Relaxed structures: amorphous La88Si12 oxide

A learned potential made each cell by melting and quenching, and DFT then relaxed it at 0 K.

A cell of the glass, with its volume free (La34O59Si4), relaxed in r2SCAN+rVV10:
97
Lattice="11.6413 0 0 0 11.6413 0 0 0 11.6413" pbc="T T T"
La 0.648 5.431 0.268
O 6.711 6.743 0.287
O 5.117 3.416 0.398
La 2.83 2.744 0.483
La 4.649 5.748 0.65
O 2.501 7.472 0.652
O 9.02 0.844 0.81
O 11.133 10.544 0.905
La 7.042 2.035 1.021
O 6.364 11.358 1.009
La 1.761 10.868 1.054
O 11.587 3.595 1.444
O 10.065 6.112 1.481
O 8.598 8.994 1.535
O 2.703 4.723 1.65
La 10.847 8.348 1.646
O 3.885 9.484 1.804
O 3.466 0.923 1.966
O 7.851 4.357 1.978
Si 2.916 8.184 2.102
La 7.505 7.141 2.459
O 1.5 8.811 2.672
La 10.023 0.017 2.887
O 3.61 7.097 3.083
La 5.735 10.679 3.107
La 10.194 4.597 3.246
O 5.684 5.226 3.15
O 1.317 0.263 3.285
O 6.551 2.476 3.259
Si 6.852 4.086 3.299
Si 2.841 0.89 3.468
O 10.632 9.541 3.652
O 9.976 2.279 3.768
La 3.073 4.642 3.962
O 6.42 8.604 3.951
O 7.907 11.357 4.021
O 2.559 2.304 4.237
O 9.068 6.86 4.322
O 3.83 0.014 4.429
O 0.587 4.791 4.514
O 7.858 4.287 4.582
La 0.966 10.102 4.862
La 8.854 9.063 5.089
La 8.183 1.859 5.22
O 5.012 3.453 5.34
La 4.708 7.468 5.313
O 10.785 0.138 5.356
La 0.219 2.206 5.388
O 2.588 8.625 5.741
O 2.956 5.841 5.987
La 0.754 6.769 5.964
La 3.615 1.595 6.465
La 8.371 5.69 6.483
O 10.988 8.905 6.465
O 1.771 0.03 6.688
Si 5.599 4.054 6.71
O 9.993 3.001 6.792
O 5.786 5.687 6.829
O 8.38 0.446 7.133
O 10.507 5.895 7.088
O 8.126 8.084 7.066
O 5.332 8.848 7.063
O 7.007 3.37 7.259
O 1.597 2.792 7.363
La 3.278 9.741 7.622
La 10.721 11.082 7.632
O 4.464 3.514 7.786
O 4.634 11.611 7.866
La 6.91 10.518 7.963
O 1.047 6.582 8.349
La 11.593 4.143 8.386
La 3.137 5.448 8.453
La 10.104 7.797 8.63
La 8.674 2.137 8.709
O 0.792 10.049 8.821
O 8.319 6.256 9.142
La 6.129 7.3 9.087
O 3.655 7.7 9.051
O 9.186 10.008 9.133
O 10.966 1.46 9.206
La 1.739 0.733 9.27
O 6.914 0.712 9.823
La 5.581 2.996 9.775
O 5.041 5.343 9.94
O 6.406 9.477 10.021
La 1.63 8.33 10.096
O 3.789 1.562 10.254
O 1.928 4.329 10.296
O 10.613 4.266 10.438
O 2.749 10.47 10.556
O 7.898 3.219 10.709
La 4.943 11.11 10.821
O 11.192 7.539 10.888
La 8.606 5.365 11.265
La 8.392 10.417 11.352
O 1.191 1.167 11.491
La 10.753 2.125 11.57

A cell of the glass, with its volume free (La34O59Si4), relaxed in r2SCAN+rVV10:
97
Lattice="11.7111 0 0 0 11.7111 0 0 0 11.7111" pbc="T T T"
La 10.3 10.229 0.024
O 7.826 9.799 0.118
O 0.745 8.619 0.231
O 7.007 2.568 0.262
O 4.289 7.811 0.29
O 0.125 2.865 0.429
La 1.666 1.255 0.657
Si 0.012 7.248 0.779
La 7.206 0.326 1.01
Si 4.228 11.333 1.033
O 10.217 7.747 1.147
O 9.517 0.281 1.256
O 4.146 1.21 1.402
O 9.539 4.13 1.404
La 6.481 8.359 1.402
O 2.752 10.688 1.377
La 3.371 6.071 1.578
O 2.251 3.808 1.712
O 5.048 4.422 1.82
O 0.871 6.693 2.05
O 5.336 10.594 1.963
O 7.728 6.471 2.087
La 7.311 4.114 2.2
La 11.685 3.988 2.567
La 1.313 9.195 2.752
O 3.527 8.256 3.104
O 7.304 0.815 3.271
O 7.789 9.249 3.511
La 3.667 3.351 3.637
La 9.323 7.425 3.561
O 10.962 9.416 3.609
O 10.91 1.901 3.911
La 9.215 11.401 3.91
O 3.918 5.842 4.128
La 4.129 10.705 4.197
O 3.508 1.164 4.414
O 7.087 3.685 4.386
O 10.691 5.301 4.397
O 1.517 3.65 4.498
Si 3.574 7.384 4.482
O 1.755 10.565 4.577
La 1.114 1.246 5.148
La 9.292 3.292 5.205
O 2.083 7.525 5.194
La 6.22 1.597 5.432
O 8.064 6.807 5.406
O 4.715 8.042 5.449
La 0.786 5.462 5.832
O 8.527 1.207 5.92
O 4.648 3.453 5.864
O 5.504 10.951 5.934
La 5.932 5.487 6.007
La 7.122 9.001 5.962
La 11.661 9.49 6.018
O 9.338 9.946 5.959
O 11.516 11.703 6.755
O 10.748 3.875 6.972
O 7.73 4.206 7.028
O 11.311 7.235 7.018
O 1.296 2.39 7.225
La 9.081 6.05 7.508
La 3.152 8.039 7.51
O 4.137 5.913 7.56
O 5.801 1.672 7.784
La 9.26 11.596 7.831
La 3.735 2.96 7.896
O 7.01 7.198 7.872
Si 0.172 3.309 7.993
O 7.332 10.304 7.989
O 3.214 0.56 8.063
O 1.325 9.576 8.129
O 1.046 4.659 8.356
La 5.205 11.254 8.466
La 1.116 0.27 8.766
La 7.356 2.982 8.994
O 4.603 8.968 9.041
O 11.398 2.461 9.275
La 11.694 7.912 9.258
O 5.305 3.942 9.512
O 9.488 7.15 9.519
O 10.115 9.893 9.47
O 2.317 7.345 9.588
La 7.735 8.715 9.61
O 8.537 1.054 9.769
La 4.935 6.349 9.802
O 9.011 4.239 10.037
O 2.587 2.293 10.531
La 1.349 4.351 10.689
La 2.976 9.208 10.843
O 6.877 7.019 11.063
O 0.58 11.474 11.061
O 3.456 5.126 11.193
O 4.591 11.174 11.162
La 9.764 2.375 11.326
O 11.584 6.15 11.313
La 8.966 5.958 11.53
La 4.64 3.09 11.624
